Relaxed surfaces of NbSiAs (P4/nmm)

Miller indices refer to the conventional cell with roughly a = 3.5 Å, c = 7.9 Å. A slab's termination, or an adsorbate's site, needn't be the most stable one. Unless it was free, the lattice is the bulk crystal's, which may come from another functional.

A (001) slab (4 As, 4 Nb and 4 Si atoms), relaxed in r2SCAN:
12
Lattice="3.5031 0 0 0 3.5031 0 0 0 28.8271" pbc="T T F"
As 2.627 2.627 7.397
Nb 0.876 0.876 8.446
Si 2.627 0.876 10.44
Si 0.876 2.627 10.44
Nb 2.627 2.627 12.459
As 0.876 0.876 13.504
As 2.627 2.627 15.323
Nb 0.876 0.876 16.368
Si 2.627 0.876 18.387
Si 0.876 2.627 18.387
Nb 2.627 2.627 20.381
As 0.876 0.876 21.43

A (111) slab (10 As, 10 Nb and 10 Si atoms), relaxed in r2SCAN:
30
Lattice="4.9542 0 0 2.4771 8.3003 0 0 0 25.3991" pbc="T T F"
As 2.477 1.988 7.316
Nb 4.954 1.494 7.626
Si 3.738 7.521 7.898
Si 6.171 7.521 7.898
As 4.954 4.369 8.162
Nb 2.477 5.201 8.631
Nb 2.477 0.791 9.802
As 4.954 1.842 10.093
Si 3.706 6.812 10.301
Si 6.203 6.812 10.301
As 2.477 3.483 10.592
Nb 4.954 4.505 10.912
Nb 4.954 0.07 12.137
As 2.477 1.098 12.424
Si 3.719 6.083 12.7
Si 6.19 6.083 12.7
As 4.954 2.766 12.975
Nb 2.477 3.795 13.262
Nb 4.954 7.66 14.487
As 4.954 0.382 14.807
Si 3.706 5.353 15.098
Si 6.203 5.353 15.098
As 2.477 2.023 15.306
Nb 4.954 3.073 15.597
Nb 2.477 6.964 16.768
As 4.954 7.796 17.237
Si 3.738 4.644 17.501
Si 6.171 4.644 17.501
Nb 2.477 2.371 17.773
As 4.954 1.877 18.084

A (101) slab (10 As, 10 Nb and 10 Si atoms), relaxed in r2SCAN:
30
Lattice="3.5031 0 0 0 8.662 0 0 0 29.9241" pbc="T T F"
As 2.627 1.817 7.51
Si 2.627 6.833 7.724
Nb 0.876 0.078 8.625
Nb 2.627 4.308 8.627
Si 0.876 6.17 9.301
As 0.876 2.651 9.664
As 2.627 0.318 10.61
Si 2.627 5.478 10.944
Nb 2.627 2.921 11.753
Nb 0.876 7.314 11.796
Si 0.876 4.765 12.55
As 0.876 1.257 12.913
As 2.627 7.573 13.808
Si 2.627 4.057 14.159
Nb 2.627 1.509 14.948
Nb 0.876 5.898 14.976
Si 0.876 3.349 15.765
As 0.876 8.496 16.116
As 2.627 6.15 17.011
Si 2.627 2.642 17.374
Nb 2.627 0.093 18.128
Nb 0.876 4.486 18.171
Si 0.876 1.929 18.98
As 0.876 7.089 19.314
As 2.627 4.756 20.26
Si 2.627 1.237 20.623
Nb 0.876 3.099 21.297
Nb 2.627 7.329 21.299
Si 0.876 0.574 22.2
As 0.876 5.59 22.414

A (113) slab (12 As, 12 Nb and 12 Si atoms), relaxed in r2SCAN:
36
Lattice="4.9542 0 0 2.4771 10.862 0 0 0 26.1971" pbc="T T F"
As 4.954 3.197 7.528
Nb 2.477 3.371 8.267
Si 3.751 5.805 8.537
Si 6.158 5.805 8.537
As 2.477 0.976 9.194
Nb 2.477 7.931 9.244
As 4.954 8.631 9.213
Nb 4.954 1.821 9.911
Si 1.25 4.122 10.426
Si 3.705 4.122 10.426
Nb 4.954 6.374 10.934
As 2.477 10.189 10.899
As 2.477 7.155 11.629
Nb 2.477 0.066 11.692
Si 1.239 2.391 12.207
Si 3.715 2.391 12.207
Nb 2.477 4.693 12.731
As 4.954 8.478 12.732
As 4.954 5.466 13.465
Nb 2.477 9.251 13.466
Si 1.238 0.691 13.99
Si 3.716 0.691 13.99
Nb 4.954 3.016 14.505
As 2.477 6.789 14.568
As 2.477 3.755 15.298
Nb 4.954 7.57 15.263
Si 3.705 9.822 15.771
Si 6.204 9.822 15.771
Nb 2.477 1.261 16.286
As 4.954 2.106 17.003
As 4.954 5.313 16.984
Nb 2.477 6.013 16.953
Si 3.751 8.139 17.66
Si 6.158 8.139 17.66
Nb 2.477 10.573 17.93
As 4.954 10.747 18.669

A (302) slab (20 As, 20 Nb and 20 Si atoms), relaxed in r2SCAN:
60
Lattice="3.5031 0 0 0 24.7773 0 0 0 27.0487" pbc="T T F"
As 2.627 2.239 7.555
Si 2.627 23.431 8.209
Nb 2.627 4.836 8.344
As 2.627 18.481 8.637
Si 0.876 6.728 8.71
Nb 0.876 0.652 8.858
Si 2.627 14.91 9.312
Nb 2.627 21.059 9.445
As 0.876 3.335 9.531
As 2.627 9.924 9.683
Si 0.876 22.986 9.867
Nb 0.876 16.906 9.965
Si 2.627 6.38 10.365
Nb 2.627 12.526 10.509
As 0.876 19.56 10.699
As 2.627 1.187 10.79
Nb 0.876 8.337 10.971
Si 0.876 14.451 10.959
Nb 2.627 3.927 11.548
Si 2.627 22.528 11.592
As 0.876 11.012 11.728
As 2.627 17.395 11.921
Si 0.876 5.874 12.071
Nb 0.876 24.464 12.176
Si 2.627 13.97 12.684
Nb 2.627 20.106 12.724
As 0.876 2.421 12.918
As 2.627 8.824 12.954
Nb 0.876 15.891 13.289
Si 0.876 22.035 13.279
Si 2.627 5.388 13.77
Nb 2.627 11.532 13.76
As 2.627 0.225 14.13
As 0.876 18.599 14.095
Nb 0.876 7.318 14.325
Si 0.876 13.453 14.365
Nb 2.627 2.959 14.873
Si 2.627 21.549 14.977
As 0.876 10.028 15.128
As 2.627 16.411 15.321
Si 0.876 4.895 15.457
Nb 0.876 23.496 15.501
Si 2.627 12.972 16.09
Nb 2.627 19.086 16.077
As 0.876 1.459 16.259
As 2.627 7.863 16.349
Nb 0.876 14.898 16.539
Si 0.876 21.043 16.683
Nb 2.627 10.518 17.084
Si 2.627 4.437 17.182
As 0.876 17.499 17.365
As 2.627 24.088 17.517
Nb 0.876 6.364 17.604
Si 0.876 12.513 17.736
Nb 2.627 1.994 18.191
Si 2.627 20.695 18.339
As 0.876 8.942 18.412
Nb 0.876 22.587 18.705
Si 0.876 3.992 18.84
As 0.876 0.407 19.493

A (223) slab (20 As, 20 Nb and 20 Si atoms), relaxed in r2SCAN:
60
Lattice="4.9542 0 0 2.4771 17.5002 0 0 0 25.4044" pbc="T T F"
As 2.477 1.478 7.233
Nb 4.954 1.132 7.621
As 4.954 12.963 7.583
Si 3.736 16.336 7.649
Si 6.173 16.336 7.649
Nb 2.477 13.987 8.081
As 4.954 10.331 8.353
As 4.954 3.984 8.467
Si 1.218 7.213 8.666
Si 3.736 7.213 8.666
Nb 2.477 9.498 8.68
Nb 2.477 4.788 9.066
Nb 2.477 0.174 9.702
As 2.477 12.024 9.753
Si 3.705 15.349 9.939
Si 6.203 15.349 9.939
As 4.954 1.195 10.113
Nb 4.954 12.983 10.234
As 2.477 2.79 10.765
Nb 4.954 8.493 10.773
Si 1.244 6.157 10.934
Si 3.71 6.157 10.934
Nb 4.954 3.758 11.225
As 2.477 9.471 11.213
Nb 2.477 16.667 11.936
As 4.954 10.989 11.963
Si 3.719 14.323 12.212
Si 6.189 14.323 12.212
As 2.477 0.161 12.346
Nb 2.477 11.983 12.44
Nb 2.477 7.431 12.964
As 4.954 1.752 13.058
Si 1.235 5.09 13.193
Si 3.719 5.09 13.193
As 4.954 8.424 13.442
Nb 2.477 2.746 13.468
As 2.477 9.942 14.191
Nb 4.954 15.655 14.179
Si 3.71 13.256 14.471
Si 6.198 13.256 14.471
Nb 4.954 10.92 14.631
As 2.477 16.623 14.64
Nb 4.954 6.43 15.171
As 2.477 0.718 15.292
Si 1.249 4.064 15.466
Si 3.705 4.064 15.466
Nb 4.954 1.739 15.703
As 2.477 7.389 15.651
Nb 2.477 14.625 16.338
Nb 2.477 9.915 16.724
Si 3.736 12.2 16.738
Si 6.172 12.2 16.738
As 4.954 15.429 16.938
As 4.954 9.082 17.051
Nb 2.477 5.426 17.324
Nb 2.477 0.781 17.783
Si 1.218 3.077 17.755
Si 3.736 3.077 17.755
As 4.954 6.45 17.821
As 4.954 0.434 18.171

A (304) slab (22 As, 22 Nb and 22 Si atoms), relaxed in r2SCAN:
66
Lattice="3.5031 0 0 0 27.5894 0 0 0 26.3477" pbc="T T F"
Si 2.627 27.237 7.357
As 2.627 3.271 7.613
Nb 2.627 24.685 7.93
Nb 0.876 1.432 8.495
Si 2.627 8.112 8.471
As 2.627 11.715 8.603
As 0.876 22.949 8.672
Si 0.876 26.394 8.824
Nb 2.627 5.536 9.087
Si 2.627 16.639 9.33
As 2.627 20.196 9.4
Nb 0.876 9.897 9.559
As 0.876 3.785 9.921
Si 0.876 7.296 9.983
Nb 2.627 14.049 9.966
Si 2.627 25.433 10.343
Nb 0.876 18.441 10.4
As 2.627 1.356 10.5
Nb 2.627 22.737 10.732
Si 0.876 15.83 10.834
As 0.876 12.315 10.853
Nb 0.876 27.125 11.427
Si 2.627 6.425 11.541
As 2.627 9.907 11.574
As 0.876 20.913 11.649
Si 0.876 24.47 11.804
Nb 2.627 3.79 12.007
Si 2.627 14.975 12.409
As 2.627 18.479 12.407
Nb 0.876 8.143 12.592
As 0.876 1.974 12.896
Nb 2.627 12.361 12.936
Si 0.876 5.527 13.051
Si 2.627 23.549 13.297
Nb 0.876 16.715 13.412
As 2.627 27.102 13.452
Nb 2.627 20.933 13.756
As 0.876 10.597 13.941
Si 0.876 14.101 13.939
Nb 0.876 25.286 14.341
Si 2.627 4.606 14.544
As 2.627 8.163 14.699
As 0.876 19.169 14.774
Si 0.876 22.651 14.807
Nb 2.627 1.951 14.92
Si 2.627 13.246 15.513
As 2.627 16.761 15.494
Nb 0.876 6.339 15.616
As 0.876 0.131 15.847
Nb 2.627 10.635 15.948
Si 0.876 3.643 16.005
Nb 0.876 15.027 16.382
Si 2.627 21.78 16.365
As 2.627 25.291 16.427
Nb 2.627 19.179 16.789
As 0.876 8.88 16.947
Si 0.876 12.437 17.018
Nb 0.876 23.54 17.261
Si 2.627 2.682 17.524
As 2.627 6.127 17.676
As 0.876 17.361 17.744
Nb 2.627 0.055 17.853
Si 0.876 20.964 17.877
Nb 0.876 4.391 18.418
As 0.876 25.805 18.735
Si 0.876 1.839 18.991

A (112) slab (10 As, 10 Nb and 10 Si atoms), relaxed in r2SCAN:
30
Lattice="4.9542 0 0 0 9.3436 0 0 0 24.3283" pbc="T T F"
As 0 3.81 7.421
Si 1.212 6.733 7.933
Si 3.742 6.733 7.933
Nb 2.477 4.336 8.067
Nb 2.477 8.964 8.194
As 0 0.51 8.281
As 2.477 2.111 9.401
Nb 0 3.024 10.007
Si 1.245 5.427 10.073
Si 3.709 5.427 10.073
Nb 0 7.757 10.161
As 2.477 8.65 10.694
As 0 0.827 11.515
Nb 2.477 1.734 12.095
Si 1.233 4.09 12.164
Si 3.722 4.09 12.164
Nb 2.477 6.446 12.233
As 0 7.353 12.813
As 2.477 8.874 13.634
Nb 0 0.423 14.167
Si 1.245 2.753 14.255
Si 3.709 2.753 14.255
Nb 0 5.156 14.322
As 2.477 6.069 14.927
As 0 7.67 16.047
Nb 2.477 8.559 16.135
Nb 2.477 3.844 16.262
Si 1.212 1.447 16.395
Si 3.742 1.447 16.395
As 0 4.37 16.907

A (313) slab (22 As, 22 Nb and 22 Si atoms), relaxed in r2SCAN:
66
Lattice="8.662 0 0 -1.4168 10.9869 0 0 0 26.7121" pbc="T T F"
As 0.386 9.663 7.502
Si 5.413 9.677 7.774
Nb 0.057 0.445 8.234
As 0.413 6.283 8.54
Nb 2.881 9.863 8.581
Si 6.16 0.822 8.714
Si 5.418 6.294 8.744
As 2.775 0.913 9.069
Nb 7.335 8.214 9.118
As 0.17 2.851 9.261
Si 5.463 2.946 9.649
Nb 2.893 6.57 9.608
Si 4.767 8.414 9.758
Nb 7.297 4.877 10.075
As 1.225 8.523 10.116
Nb 2.861 3.126 10.544
As -1.067 10.468 10.537
Si 4.734 5.059 10.732
Si 4.076 10.583 10.787
Nb 7.317 1.509 11.106
As 1.235 5.178 11.078
As 7.579 7.128 11.514
Nb 1.497 10.798 11.568
Si 4.766 1.751 11.769
Si 4.069 7.211 11.832
As 1.231 1.834 12.149
Nb 5.902 9.138 12.128
As 7.561 3.785 12.489
Nb 1.515 7.44 12.592
Si 4.045 3.877 12.814
Si 3.35 9.358 12.854
Nb 5.906 5.787 13.128
As -0.161 9.446 13.198
As 7.568 0.445 13.515
Nb 1.501 4.104 13.584
Si 4.057 0.533 13.858
Si 3.362 6.014 13.898
Nb 5.892 2.45 14.12
As -0.154 6.106 14.223
Nb 1.505 0.753 14.584
As 6.176 8.056 14.563
Si 3.338 2.679 14.88
Si 2.641 8.14 14.943
Nb 4.493 10.08 15.144
As -0.172 2.763 15.198
As 6.172 4.712 15.634
Nb 0.09 8.382 15.606
Si 1.914 10.295 15.925
Si 2.673 4.832 15.98
Nb 4.545 6.764 16.168
As 7.057 10.41 16.175
As 6.181 1.368 16.596
Nb 0.109 5.014 16.637
Si 2.64 1.477 16.955
Nb 4.514 3.321 17.104
Si 1.944 6.945 17.063
As 7.236 7.04 17.451
Nb 0.071 1.676 17.595
As 4.632 8.978 17.643
Si 1.989 3.596 17.968
Si 1.247 9.068 17.998
Nb 4.526 0.028 18.131
As 6.994 3.608 18.172
Nb 7.349 9.446 18.478
Si 1.994 0.214 18.938
As 7.02 0.228 19.21

A (201) slab (14 As, 14 Nb and 14 Si atoms), relaxed in r2SCAN:
42
Lattice="3.5031 0 0 0 16.2267 0 0 0 27.1398" pbc="T T F"
As 2.627 2.511 7.551
Nb 2.627 5.148 8.175
Si 0.876 7.058 8.425
Si 2.627 15.209 8.424
Nb 0.876 1.011 8.951
As 2.627 10.278 9.175
As 0.876 3.73 9.458
Nb 2.627 12.921 9.811
Si 2.627 6.811 10.1
Si 0.876 14.864 10.108
Nb 0.876 8.798 10.579
As 2.627 1.666 10.845
As 0.876 11.508 11.15
Nb 2.627 4.444 11.435
Si 0.876 6.419 11.838
Si 2.627 14.521 11.859
Nb 0.876 0.261 12.323
As 2.627 9.416 12.529
As 0.876 3.033 12.899
Nb 2.627 12.177 13.144
Si 2.627 6.044 13.562
Si 0.876 14.136 13.578
Nb 0.876 8.004 13.996
As 2.627 0.921 14.241
As 0.876 10.764 14.611
Nb 2.627 3.693 14.817
Si 0.876 5.66 15.281
Si 2.627 13.762 15.302
Nb 0.876 15.737 15.705
As 2.627 8.672 15.99
As 0.876 2.288 16.294
Nb 2.627 11.382 16.56
Si 2.627 5.316 17.031
Si 0.876 13.369 17.039
Nb 0.876 7.259 17.328
As 2.627 0.224 17.682
As 0.876 9.903 17.964
Nb 2.627 2.942 18.189
Si 0.876 4.972 18.715
Si 2.627 13.122 18.714
Nb 0.876 15.032 18.965
As 0.876 1.442 19.589

A (212) slab (16 As, 16 Nb and 16 Si atoms), relaxed in r2SCAN:
48
Lattice="7.8332 0 0 1.5666 8.5192 0 0 0 26.3672" pbc="T T F"
As 8.393 6.877 7.457
Si 7.501 1.943 7.753
Nb 2.669 8.269 7.968
Si 1.993 2.193 8.396
Nb 8.26 4.383 8.515
As 2.75 5.506 8.745
As 5.128 7.693 8.657
Si 4.317 2.467 9.053
Nb 5.898 0.299 9.231
Si 6.629 2.78 9.855
Nb 5.08 4.971 9.93
As 7.433 6.2 10.22
As 1.964 8.103 10.371
Si 1.176 3.01 10.61
Nb 2.756 0.865 10.675
Si 3.536 3.312 11.309
Nb 1.945 5.494 11.364
As 4.297 6.768 11.681
As 5.109 0.166 11.752
Nb 7.44 1.449 12.116
Si 5.867 3.622 12.073
Si 8.218 3.9 12.825
Nb 6.652 6.06 12.816
As 1.968 0.74 13.197
As 8.998 7.326 13.17
Si 2.748 4.167 13.542
Nb 4.315 2.007 13.551
Si 5.099 4.445 14.294
Nb 3.527 6.618 14.251
As 5.857 7.901 14.615
As 6.67 1.299 14.686
Nb 1.188 2.573 15.003
Si 7.43 4.755 15.058
Nb 8.211 7.202 15.692
Si 1.957 5.057 15.757
As 2.736 8.483 15.996
As 3.533 1.867 16.147
Nb 5.887 3.096 16.437
Si 4.337 5.287 16.512
Nb 5.068 7.768 17.136
Si 6.65 5.6 17.314
As 8.217 2.561 17.622
As 5.839 0.374 17.71
Nb 2.707 3.684 17.852
Si 1.141 5.873 17.971
Nb 2.031 8.317 18.399
Si 3.465 6.124 18.615
As 2.574 1.19 18.91

A (203) slab (16 As, 16 Nb and 16 Si atoms), relaxed in r2SCAN:
48
Lattice="3.5031 0 0 0 19.0127 0 0 0 26.4572" pbc="T T F"
Si 2.627 18.586 7.362
As 2.627 3.176 7.782
Nb 2.627 16.011 7.818
As 0.876 14.248 8.486
Nb 0.876 1.3 8.581
Si 0.876 17.676 8.79
Si 2.627 7.963 8.875
As 2.627 11.473 9.102
Nb 2.627 5.357 9.358
Nb 0.876 9.689 10.034
As 0.876 3.576 10.12
Si 0.876 7.073 10.342
Si 2.627 16.65 10.264
Nb 2.627 13.947 10.533
As 2.627 1.133 10.582
As 0.876 12.093 11.377
Nb 0.876 18.288 11.425
Si 0.876 15.625 11.682
Si 2.627 6.134 11.855
As 2.627 9.61 12.045
Nb 2.627 3.484 12.202
As 0.876 1.634 13.009
Nb 0.876 7.801 12.979
Si 2.627 14.638 13.132
Si 0.876 5.167 13.325
As 2.627 18.172 13.448
Nb 2.627 12.004 13.478
Nb 0.876 16.321 14.256
As 0.876 10.195 14.413
Si 0.876 13.671 14.602
Si 2.627 4.18 14.775
Nb 2.627 1.517 15.032
As 2.627 7.712 15.081
Nb 0.876 5.858 15.924
As 0.876 18.672 15.875
Si 2.627 12.732 16.115
Si 0.876 3.155 16.193
As 2.627 16.229 16.337
Nb 2.627 10.116 16.423
Nb 0.876 14.448 17.099
As 0.876 8.333 17.356
Si 0.876 11.842 17.582
Si 2.627 2.129 17.668
Nb 2.627 18.505 17.876
As 2.627 5.557 17.972
Nb 0.876 3.794 18.639
As 0.876 16.63 18.675
Si 0.876 1.219 19.095
